Relaxed structures: C2/m TaSb2(10-1) on Fm-3m Rb2S(111)

3 cells of TaSb2(10-1) on 4 of Rb2S(111), with [101] along [1-21]; the film is strained by +0.9% and −0.9% in the plane and +0.1% along its normal. The learned potential PET-MAD placed the film on the substrate, for up to three pairs of terminations. DFT then relaxed up to 6 Å on each side of the interface, with the rest of the substrate held and the rest of the film rigid, and the same atoms of each slab alone.

The strained slab of C2/m TaSb2(10-1) alone (36 Sb and 18 Ta atoms), relaxed in r2SCAN+rVV10:
54
Lattice="0 9.4512 0 -10.9133 0 0 0 0 25.6" pbc="T T F"
Sb -10.006 4.135 7.33
Sb -6.368 4.135 7.33
Sb -2.731 4.135 7.33
Sb -10.006 7.939 7.789
Sb -6.368 7.939 7.789
Sb -2.73 7.939 7.789
Ta -8.187 5.967 8.691
Ta -4.55 5.967 8.691
Ta -0.912 5.967 8.691
Ta -8.187 2.986 9.234
Ta -4.549 2.986 9.234
Ta -0.912 2.986 9.234
Sb -10.006 0.747 9.59
Sb -6.368 0.747 9.59
Sb -2.731 0.746 9.59
Sb -10.006 4.784 10.58
Sb -6.368 4.784 10.58
Sb -2.731 4.784 10.58
Sb -8.187 7.447 11.176
Sb -4.55 7.447 11.177
Sb -0.912 7.447 11.176
Sb -8.188 1.974 11.895
Sb -4.55 1.974 11.895
Sb -0.912 1.974 11.895
Ta -10.007 9.306 12.436
Ta -6.369 9.306 12.436
Ta -2.731 9.306 12.436
Ta -10.006 6.262 13.118
Ta -6.368 6.262 13.118
Ta -2.731 6.262 13.118
Sb -8.186 4.157 13.7
Sb -4.548 4.157 13.7
Sb -0.91 4.157 13.7
Sb -8.188 8.064 14.436
Sb -4.55 8.064 14.436
Sb -0.912 8.064 14.436
Sb -10.007 1.305 15.001
Sb -6.369 1.305 15.001
Sb -2.731 1.305 15.001
Sb -10.002 5.321 16.025
Sb -6.364 5.321 16.025
Sb -2.726 5.321 16.025
Ta -8.187 3.063 16.316
Ta -4.549 3.063 16.316
Ta -0.911 3.063 16.316
Ta -8.189 0.088 16.875
Ta -4.551 0.088 16.875
Ta -0.914 0.088 16.875
Sb -10.004 7.571 17.807
Sb -6.366 7.571 17.807
Sb -2.728 7.571 17.807
Sb -10.006 1.949 18.305
Sb -6.368 1.949 18.305
Sb -2.731 1.949 18.305
